Relaxed structures from a DFT study of interstitial F in a stack of orthorhombic Hf0.5Zr0.5O2 between TiN(111) electrodes

They can include metastable forms and reference structures, such as a clean host or a free molecule. Learned potentials proposed many of the starting structures, and made any amorphous part.

A periodic cell (FHf36N60O144Ti80Zr36, net moment 1.1 μB), relaxed in r2SCAN:
357
Lattice="15.1531 0 0 0 10.5307 0 -2.4378 1.1262 24.9902" pbc="T T T"
Ti 8.742 0.149 -0.002
Ti 11.767 0.081 -0.002
Ti 1.083 2.748 0.038
Ti 4.07 2.847 0.017
Ti 10.15 2.764 0.016
Ti 1.084 8.021 0.037
Ti 4.087 8.112 0.007
Ti 2.65 0.17 0.076
Ti 2.64 5.428 0.066
N 7.167 1.086 1.043
N 10.207 6.293 0.996
N 1.101 1.018 1.14
N 10.242 1.019 1.084
N 4.14 1.081 1.118
N 13.244 1.05 1.092
N 2.583 3.672 1.135
N 5.632 3.721 1.07
N 8.679 3.695 1.056
N 11.715 3.662 1.063
N 14.729 3.665 1.099
N 1.101 6.285 1.135
N 4.129 6.342 1.116
N 7.159 6.344 1.057
N 13.227 6.293 1.067
N 2.588 8.938 1.139
N 8.679 8.938 1.062
N 11.732 8.915 1.091
N 14.742 8.934 1.12
N 5.64 8.981 1.09
Ti 7.167 4.558 2.248
Ti 10.206 4.576 2.241
Ti 8.677 7.186 2.22
Ti 2.608 1.945 2.334
Ti 8.671 1.928 2.262
Ti 11.725 1.927 2.275
Ti 14.734 1.914 2.317
Ti 5.644 1.954 2.266
Ti 13.231 4.532 2.275
Ti 1.103 4.553 2.325
Ti 4.125 4.57 2.314
Ti 2.602 7.203 2.331
Ti 5.647 7.227 2.26
Ti 11.722 7.19 2.259
Ti 14.732 7.17 2.315
Ti 1.087 9.824 2.326
Ti 4.138 9.834 2.31
Ti 7.164 9.835 2.255
Ti 10.204 9.832 2.298
Ti 13.236 9.797 2.294
N 5.65 0.199 3.504
N 8.694 0.179 3.495
N 11.724 0.168 3.526
N 4.124 2.81 3.547
N 7.171 2.816 3.493
N 10.205 2.804 3.506
N 13.223 2.8 3.541
N 8.693 5.444 3.478
N 11.714 5.431 3.505
N 5.644 5.459 3.5
N 4.123 8.066 3.539
N 7.176 8.077 3.49
N 10.209 8.054 3.497
N 13.22 8.057 3.542
N 2.6 0.167 3.56
N 14.731 0.171 3.564
N 1.088 2.802 3.571
N 2.604 5.431 3.566
N 14.73 5.429 3.554
N 1.085 8.064 3.567
Ti 7.19 1.031 4.719
Ti 5.632 3.688 4.738
Ti 8.702 3.697 4.691
Ti 7.167 6.3 4.712
Ti 10.198 6.327 4.736
Ti 8.689 8.942 4.684
Ti 5.647 8.954 4.741
Ti 1.097 1.041 4.833
Ti 4.117 1.041 4.767
Ti 13.199 1.028 4.796
Ti 10.201 1.064 4.752
Ti -0.426 3.685 4.784
Ti 2.621 3.69 4.822
Ti 11.7 3.686 4.783
Ti 1.107 6.307 4.83
Ti 4.117 6.3 4.785
Ti 13.197 6.288 4.781
Ti -0.426 8.949 4.789
Ti 2.627 8.952 4.815
Ti 11.698 8.952 4.795
N 7.174 4.6 5.844
N 5.702 1.951 5.934
N 10.2 4.543 5.923
N 5.663 7.211 5.924
N 8.69 7.179 5.92
N 4.116 9.787 5.927
N 10.207 9.792 5.902
N 7.172 9.874 5.901
N -0.443 1.922 6.004
N 2.629 1.899 6
N 8.683 1.906 5.952
N 11.709 1.951 5.968
N 4.149 4.544 5.983
N 1.095 4.564 6
N 13.178 4.59 5.998
N -0.448 7.186 5.991
N 2.619 7.164 5.99
N 11.705 7.206 5.961
N 1.079 9.825 6.004
N 13.173 9.853 6.002
Ti 7.227 2.961 6.964
Ti 5.707 5.441 7.007
Ti 8.68 5.392 7.044
Ti 7.202 8.128 6.976
Ti 8.758 10.585 7.017
Ti 5.545 10.704 6.967
Ti 1.089 2.818 7.141
Ti 4.207 2.797 7.133
Ti 10.202 2.777 7.105
Ti 13.241 2.866 7.104
Ti -0.466 5.423 7.113
Ti 11.632 5.493 7.097
Ti 10.206 8.032 7.109
Ti 1.073 8.078 7.141
Ti 4.186 8.082 7.104
Ti 13.234 8.124 7.093
Ti -0.499 10.69 7.13
Ti 11.627 10.763 7.106
Ti 2.648 5.38 7.166
Ti 2.665 10.633 7.154
O 5.815 9.041 8.116
F 7.143 1.101 8.167
O 5.853 3.691 8.174
O 7.155 6.368 8.156
O 1.215 1.11 8.345
O -0.555 3.528 8.437
O 1.156 6.396 8.361
O -0.581 8.781 8.437
O 4.228 0.92 8.471
O 9.839 1.026 8.506
O 8.717 3.568 8.486
O 9.932 6.294 8.469
O 8.707 8.848 8.466
Zr 2.686 2.271 9.544
Zr 10.518 4.501 9.544
Zr 0.745 4.724 9.579
Zr 2.621 7.549 9.572
Zr 10.499 9.764 9.55
Zr 0.717 9.988 9.576
Zr 13.12 1.719 9.824
Zr 4.938 4.421 9.842
Zr 13.101 7.013 9.82
Zr 8.114 7.108 9.777
Zr 4.824 9.633 9.78
Zr 8.193 1.891 9.881
O 6.726 0.62 10.685
O 6.67 3.19 10.736
O 11.728 3.192 10.726
O 6.675 5.854 10.713
O 6.606 8.452 10.701
O 11.713 8.456 10.712
O 11.727 0.552 10.831
O 11.721 5.828 10.824
O 1.791 0.725 11
O 1.386 3.273 10.979
O -0.801 5.55 11.039
O 1.776 5.983 11.031
O 1.32 8.56 11.024
O 9.216 0.505 11.131
O 9.191 5.76 11.079
O -0.797 10.803 11.084
O 4.023 2.901 11.157
O 9.19 3.099 11.231
O 9.16 8.365 11.204
O 3.949 8.155 11.26
O -1.113 2.797 11.45
O 13.999 8.04 11.484
O 4.405 5.421 11.646
O 4.402 10.699 11.584
Hf 5.543 1.8 12.023
Hf 12.919 4.413 12.042
Hf 7.758 4.5 11.997
Hf 5.516 7.087 12.022
Hf 7.741 9.738 11.961
Hf 10.629 1.829 12.099
Hf 10.589 7.104 12.07
Hf 12.909 9.671 12.056
Hf 0.49 1.789 12.201
Hf 2.717 4.447 12.169
Hf 0.478 7.061 12.219
Hf 2.714 9.708 12.156
O 11.92 0.616 13.333
O 6.904 0.665 13.275
O 6.471 3.302 13.272
O 11.541 3.267 13.312
O 6.9 5.94 13.283
O 11.914 5.885 13.318
O 11.52 8.531 13.302
O 6.469 8.57 13.261
O 1.441 3.17 13.47
O 1.783 5.8 13.499
O 1.437 8.435 13.493
O 1.779 11.071 13.488
O 9.549 1.369 13.828
O 8.857 4.009 13.788
O 9.537 6.625 13.806
O 8.85 9.274 13.779
O -0.592 1.284 13.928
O 4.537 1.406 13.907
O -1.239 3.976 13.871
O 3.786 3.953 13.933
O -0.596 6.544 13.938
O 4.544 6.681 13.939
O -1.249 9.242 13.884
O 3.784 9.233 13.942
Zr 7.848 2.245 14.579
Zr 12.918 2.208 14.643
Zr 10.526 4.844 14.611
Zr 5.464 4.87 14.571
Zr 7.846 7.512 14.573
Zr 12.906 7.477 14.63
Zr 5.461 10.133 14.571
Zr 10.507 10.106 14.616
Zr 2.843 2.171 14.728
Zr 2.842 7.443 14.735
Zr 0.409 4.796 14.761
Zr 0.412 10.062 14.756
O 6.876 0.849 15.869
O 11.893 0.851 15.911
O 6.495 3.492 15.855
O 11.536 3.483 15.891
O 6.882 6.11 15.868
O 11.894 6.117 15.898
O 11.532 8.747 15.885
O 6.489 8.754 15.853
O 1.779 0.857 16.013
O 1.443 3.479 16.035
O 1.779 6.126 16.02
O 1.437 8.749 16.045
O 8.885 8.088 16.349
O -1.213 2.807 16.42
O 8.886 2.82 16.36
O 4.454 5.431 16.37
O 9.514 5.434 16.391
O -1.221 8.068 16.422
O 4.453 10.702 16.369
O 9.506 10.703 16.396
O 3.839 2.811 16.454
O -0.608 5.438 16.499
O 3.836 8.081 16.46
O -0.612 10.707 16.494
Hf 5.516 1.898 17.112
Hf 7.842 4.524 17.137
Hf 5.514 7.16 17.104
Hf 10.529 7.171 17.136
Hf 7.832 9.796 17.135
Hf 10.527 1.903 17.151
Hf 2.816 4.541 17.223
Hf 12.874 4.525 17.18
Hf 2.817 9.805 17.224
Hf 12.87 9.789 17.179
Hf 0.434 1.893 17.266
Hf 0.431 7.163 17.272
O 6.513 3.236 18.41
O 11.517 3.269 18.445
O 6.84 5.88 18.435
O 11.87 5.901 18.449
O 6.497 8.507 18.422
O 11.515 8.528 18.438
O 6.838 11.146 18.449
O 1.756 5.818 18.527
O 1.757 11.088 18.52
O 11.863 11.161 18.464
O 1.448 3.192 18.591
O 1.452 8.458 18.597
O 4.449 1.351 18.793
O 4.446 6.618 18.779
O 9.484 1.392 18.891
O -1.255 3.985 18.924
O 3.838 3.961 18.924
O 8.844 4 18.932
O 9.485 6.639 18.871
O 3.835 9.234 18.933
O -1.254 9.253 18.921
O 8.843 9.269 18.895
O -0.612 1.352 19.011
O -0.612 6.618 19.016
Zr 7.843 2.228 19.748
Zr 12.875 2.245 19.729
Zr 5.461 4.872 19.671
Zr 10.488 4.895 19.702
Zr 7.846 7.478 19.707
Zr 12.869 7.515 19.724
Zr 5.449 10.149 19.69
Zr 10.472 10.151 19.714
Zr 2.887 2.165 19.778
Zr 0.391 4.815 19.795
Zr 2.901 7.429 19.782
Zr 0.394 10.079 19.79
O 1.705 0.954 21.039
O 6.435 3.552 21.003
O 11.417 3.546 21.062
O 4.203 5.781 21.11
O 1.712 6.217 21.054
O 6.77 6.154 21.098
O 11.885 6.177 21.067
O 6.429 8.79 21.064
O 11.445 8.821 21.055
O 4.184 11.043 21.127
O 6.738 11.431 21.104
O 11.905 11.447 21.095
O 1.412 3.593 21.243
O 1.403 8.856 21.245
O 8.926 8.207 21.334
O -1.261 2.975 21.415
O 3.873 3.095 21.427
O 9.404 5.626 21.378
O -1.252 8.239 21.412
O 3.867 8.345 21.435
O 9.417 10.917 21.366
O 8.849 2.931 21.479
O -0.712 5.524 21.488
O -0.699 10.791 21.488
Hf 7.894 9.804 22.122
Hf 0.289 1.94 22.178
Hf 5.333 2 22.216
Hf 7.879 4.624 22.17
Hf 2.853 4.743 22.234
Hf 0.28 7.19 22.19
Hf 5.353 7.231 22.216
Hf 2.834 9.972 22.223
Hf 10.489 2.016 22.27
Hf 12.796 4.641 22.278
Hf 10.473 7.265 22.279
Hf 12.819 9.89 22.258
O 12.198 3.036 23.624
O 4.596 5.684 23.606
O 11.073 5.651 23.588
O 12.216 8.309 23.621
O 10.967 10.948 23.625
O 4.73 11.063 23.64
O 6.342 3.052 23.664
O 1.622 5.752 23.662
O 1.618 11.033 23.65
O 7.763 11.003 23.767
O 0.195 3.054 23.852
O 0.204 8.331 23.853
Ti 10.774 3.929 24.916
Ti 4.721 4.013 24.916
Ti 9.307 6.504 24.912
Ti 6.189 6.578 24.92
Ti 10.832 9.202 24.932
Ti 4.672 9.281 24.914
Ti 3.202 1.3 24.977
Ti 12.317 1.295 24.961
Ti 3.214 6.594 24.959
Ti 12.333 6.565 24.95
Ti 7.787 9.213 24.982

A periodic cell (FHf36N60O144Ti80Zr36, net moment 1.1 μB), relaxed in r2SCAN:
357
Lattice="15.1531 0 0 0 10.5307 0 -2.4378 1.1262 24.9902" pbc="T T T"
Ti 11.77 0.087 0
Ti 8.748 0.153 -0.001
Ti 1.09 2.754 0.041
Ti 4.076 2.846 0.021
Ti 10.155 2.768 0.016
Ti 1.091 8.028 0.038
Ti 4.094 8.115 0.013
Ti 2.658 0.174 0.081
Ti 2.649 5.434 0.073
N 7.173 1.09 1.048
N 10.213 6.298 1
N 1.107 1.023 1.144
N 10.245 1.022 1.087
N 4.147 1.085 1.124
N 13.252 1.054 1.094
N 2.592 3.676 1.139
N 5.638 3.725 1.073
N 8.686 3.7 1.059
N 11.718 3.667 1.065
N 14.735 3.67 1.1
N 1.107 6.292 1.139
N 4.137 6.346 1.119
N 7.166 6.349 1.062
N 13.236 6.299 1.073
N 2.596 8.943 1.144
N 8.687 8.945 1.067
N 11.738 8.92 1.095
N 14.747 8.939 1.124
N 5.647 8.985 1.095
Ti 10.208 4.585 2.244
Ti 8.685 7.194 2.222
Ti 2.614 1.95 2.339
Ti 8.685 1.933 2.262
Ti 11.731 1.929 2.268
Ti 14.74 1.92 2.322
Ti 5.647 1.96 2.275
Ti 13.237 4.537 2.277
Ti 1.107 4.558 2.328
Ti 4.137 4.58 2.317
Ti 7.176 4.558 2.253
Ti 2.614 7.207 2.337
Ti 5.65 7.227 2.265
Ti 11.729 7.194 2.262
Ti 14.741 7.179 2.327
Ti 1.095 9.827 2.331
Ti 4.148 9.844 2.318
Ti 7.176 9.834 2.263
Ti 10.212 9.838 2.303
Ti 13.242 9.801 2.297
N 5.66 0.201 3.514
N 8.7 0.183 3.502
N 11.726 0.171 3.532
N 7.178 2.816 3.495
N 10.21 2.808 3.507
N 13.228 2.806 3.542
N 8.704 5.446 3.479
N 11.719 5.436 3.509
N 5.656 5.459 3.508
N 7.185 8.082 3.496
N 10.212 8.063 3.506
N 13.226 8.065 3.549
N 2.614 0.175 3.57
N 14.738 0.176 3.568
N 1.094 2.805 3.572
N 4.134 2.81 3.55
N 2.615 5.436 3.571
N 14.733 5.437 3.557
N 1.095 8.072 3.576
N 4.132 8.075 3.551
Ti 7.192 1.037 4.716
Ti 8.691 3.692 4.718
Ti 7.193 6.311 4.688
Ti 10.205 6.337 4.741
Ti 8.696 8.956 4.72
Ti 1.11 1.044 4.839
Ti 4.137 1.04 4.802
Ti 13.2 1.034 4.798
Ti 10.204 1.07 4.757
Ti -0.406 3.699 4.795
Ti 2.639 3.683 4.8
Ti 5.638 3.682 4.758
Ti 11.707 3.69 4.778
Ti 1.111 6.32 4.83
Ti 4.127 6.306 4.802
Ti 13.199 6.299 4.787
Ti -0.417 8.96 4.799
Ti 2.631 8.96 4.804
Ti 5.663 8.959 4.752
Ti 11.711 8.951 4.795
N 8.698 1.92 5.932
N 5.7 1.953 5.943
N 10.205 4.538 5.931
N 7.204 4.578 5.859
N 5.669 7.213 5.921
N 8.692 7.184 5.925
N 10.193 9.813 5.939
N 7.183 9.869 5.905
N -0.44 1.925 6.002
N 2.639 1.902 6.011
N 11.714 1.955 5.967
N 4.155 4.55 6.012
N 1.081 4.565 5.985
N 13.171 4.591 5.998
N -0.438 7.19 6.002
N 2.638 7.163 6.02
N 11.709 7.218 5.967
N 1.094 9.839 6.007
N 4.163 9.832 5.952
N 13.169 9.86 6.008
Ti 7.235 2.861 7.014
Ti 5.794 5.427 6.954
Ti 8.698 5.401 7.045
Ti 7.195 8.124 6.987
Ti 5.668 10.745 7.029
Ti 1.091 2.822 7.141
Ti 10.213 2.764 7.115
Ti 13.246 2.87 7.1
Ti 2.568 5.304 7.114
Ti -0.496 5.426 7.128
Ti 11.626 5.506 7.093
Ti 10.203 8.04 7.109
Ti 1.09 8.108 7.138
Ti 13.246 8.13 7.098
Ti 4.188 8.166 7.079
Ti -0.5 10.696 7.132
Ti 8.694 10.686 7.054
Ti 11.615 10.775 7.111
Ti 4.209 2.791 7.155
Ti 2.678 10.63 7.179
O 5.795 8.971 8.149
O 5.814 3.76 8.166
O 7.158 6.36 8.155
O 1.234 1.134 8.344
O -0.562 3.52 8.439
O 8.702 3.62 8.442
O 1.279 6.4 8.362
O -0.566 8.798 8.431
O 4.244 0.942 8.494
O 9.923 1.022 8.502
O 9.959 6.275 8.473
O 8.704 8.819 8.46
F 4.275 6.182 8.635
Zr 2.663 2.318 9.567
Zr 10.467 4.475 9.568
Zr 0.704 4.758 9.574
Zr 2.601 7.657 9.587
Zr 10.465 9.753 9.576
Zr 0.686 10.041 9.577
Zr 8.106 1.841 9.715
Zr 13.117 1.704 9.824
Zr 13.117 6.979 9.828
Zr 8.1 7.114 9.781
Zr 4.837 9.741 9.782
Zr 4.942 4.338 9.903
O 6.668 0.602 10.628
O 6.62 3.177 10.729
O 11.72 3.182 10.705
O 6.663 5.845 10.715
O 6.63 8.446 10.71
O 11.715 8.449 10.709
O 11.713 0.547 10.825
O 11.713 5.811 10.817
O 1.785 0.75 11.011
O 1.343 3.296 10.991
O 1.779 6.018 11.004
O 1.317 8.578 11.008
O 9.182 3.112 11.137
O -0.805 5.535 11.086
O 9.18 5.767 11.077
O -0.807 10.799 11.1
O 9.183 11.021 11.09
O 4.005 2.879 11.224
O 3.994 8.168 11.182
O 9.18 8.368 11.183
O 14.016 2.779 11.457
O 14.005 8.04 11.47
O 4.374 5.453 11.601
O 4.407 10.692 11.635
Hf 7.75 9.74 11.944
Hf 5.553 1.792 12.038
Hf 10.573 1.834 12.047
Hf 12.899 4.395 12.044
Hf 7.764 4.474 11.974
Hf 5.525 7.087 12.03
Hf 10.591 7.098 12.062
Hf 12.895 9.667 12.054
Hf 0.478 1.801 12.213
Hf 2.701 4.455 12.15
Hf 0.472 7.061 12.217
Hf 2.709 9.72 12.155
O 11.903 0.613 13.319
O 6.905 0.654 13.258
O 6.478 3.293 13.269
O 11.518 3.256 13.293
O 6.898 5.925 13.278
O 11.91 5.878 13.314
O 11.518 8.521 13.3
O 6.468 8.563 13.264
O 1.435 3.173 13.477
O 1.771 5.799 13.487
O 1.437 8.436 13.478
O 1.778 11.071 13.489
O 9.532 1.359 13.8
O 8.864 3.993 13.754
O 9.533 6.617 13.798
O 8.852 9.263 13.76
O -0.597 1.281 13.938
O 4.549 1.408 13.935
O -1.254 3.968 13.873
O 3.787 3.959 13.919
O -0.597 6.545 13.941
O 4.536 6.673 13.921
O -1.252 9.236 13.88
O 3.782 9.221 13.93
Zr 7.85 2.237 14.576
Zr 12.896 2.2 14.626
Zr 10.519 4.837 14.6
Zr 5.462 4.864 14.57
Zr 7.845 7.505 14.568
Zr 12.903 7.472 14.631
Zr 5.458 10.124 14.567
Zr 10.505 10.104 14.599
Zr 2.843 2.176 14.726
Zr 2.837 7.436 14.729
Zr 0.401 4.79 14.756
Zr 0.406 10.062 14.755
O 6.874 0.843 15.86
O 11.889 0.845 15.904
O 6.494 3.489 15.852
O 11.531 3.476 15.881
O 6.877 6.109 15.866
O 11.889 6.109 15.894
O 11.528 8.744 15.88
O 6.487 8.751 15.853
O 1.778 0.857 16.01
O 1.439 3.479 16.035
O 1.774 6.121 16.013
O 1.434 8.744 16.036
O 8.888 2.82 16.347
O 8.884 8.085 16.342
O -1.222 2.798 16.415
O 4.449 5.431 16.364
O 9.506 5.431 16.379
O -1.227 8.062 16.423
O 4.453 10.691 16.373
O 9.499 10.704 16.38
O 3.837 2.812 16.452
O -0.612 5.433 16.498
O 3.833 8.077 16.451
O -0.611 10.697 16.497
Hf 5.513 1.891 17.106
Hf 10.524 1.897 17.145
Hf 7.839 4.522 17.135
Hf 5.51 7.159 17.103
Hf 10.527 7.166 17.131
Hf 7.831 9.793 17.131
Hf 2.812 4.54 17.222
Hf 12.87 4.516 17.173
Hf 2.812 9.802 17.22
Hf 12.866 9.785 17.176
Hf 0.428 1.892 17.261
Hf 0.427 7.158 17.268
O 6.51 3.231 18.406
O 11.514 3.264 18.44
O 6.836 5.876 18.433
O 11.866 5.896 18.445
O 6.496 8.503 18.421
O 11.512 8.523 18.435
O 6.835 11.142 18.444
O 1.751 5.816 18.524
O 1.756 11.085 18.518
O 11.859 11.156 18.46
O 1.445 3.189 18.59
O 1.449 8.455 18.591
O 4.447 1.35 18.792
O 4.44 6.615 18.776
O 9.479 1.386 18.884
O -1.258 3.982 18.92
O 3.834 3.96 18.923
O 8.844 3.995 18.926
O 9.48 6.634 18.864
O 3.833 9.23 18.93
O -1.258 9.25 18.921
O 8.844 9.264 18.89
O -0.615 1.349 19.009
O -0.614 6.615 19.014
Zr 7.84 2.225 19.744
Zr 12.873 2.242 19.727
Zr 5.457 4.869 19.67
Zr 10.487 4.892 19.699
Zr 7.845 7.475 19.706
Zr 12.868 7.511 19.722
Zr 5.446 10.146 19.687
Zr 10.471 10.147 19.713
Zr 2.884 2.163 19.776
Zr 0.387 4.811 19.795
Zr 2.897 7.428 19.78
Zr 0.392 10.078 19.788
O 1.703 0.953 21.039
O 6.435 3.549 20.999
O 11.417 3.544 21.06
O 4.202 5.779 21.11
O 1.71 6.216 21.053
O 6.769 6.152 21.097
O 11.884 6.174 21.065
O 6.428 8.789 21.064
O 11.445 8.818 21.056
O 4.185 11.04 21.129
O 6.738 11.43 21.102
O 11.905 11.444 21.094
O 1.412 3.592 21.243
O 1.402 8.854 21.242
O 8.926 8.206 21.331
O -1.26 2.974 21.413
O 3.873 3.093 21.426
O 9.403 5.625 21.376
O -1.252 8.236 21.411
O 3.864 8.342 21.434
O 9.417 10.914 21.365
O 8.849 2.929 21.475
O -0.713 5.523 21.489
O -0.698 10.789 21.488
Hf 7.893 9.803 22.122
Hf 0.288 1.939 22.179
Hf 5.334 2 22.216
Hf 7.878 4.62 22.169
Hf 2.852 4.742 22.233
Hf 0.28 7.189 22.192
Hf 5.352 7.23 22.217
Hf 2.833 9.97 22.223
Hf 10.489 2.013 22.269
Hf 12.795 4.639 22.277
Hf 10.471 7.263 22.277
Hf 12.821 9.888 22.258
O 12.202 3.038 23.624
O 4.599 5.685 23.608
O 11.079 5.653 23.588
O 12.225 8.312 23.624
O 10.968 10.952 23.629
O 4.738 11.068 23.644
O 6.348 3.056 23.66
O 1.629 5.756 23.665
O 1.625 11.036 23.653
O 7.768 11.003 23.767
O 0.201 3.057 23.853
O 0.211 8.333 23.855
Ti 10.78 3.933 24.918
Ti 4.724 4.016 24.919
Ti 9.314 6.51 24.914
Ti 6.195 6.583 24.921
Ti 10.837 9.206 24.934
Ti 4.678 9.285 24.917
Ti 3.209 1.303 24.979
Ti 12.323 1.299 24.965
Ti 3.223 6.6 24.962
Ti 12.337 6.573 24.953
Ti 7.793 9.217 24.988
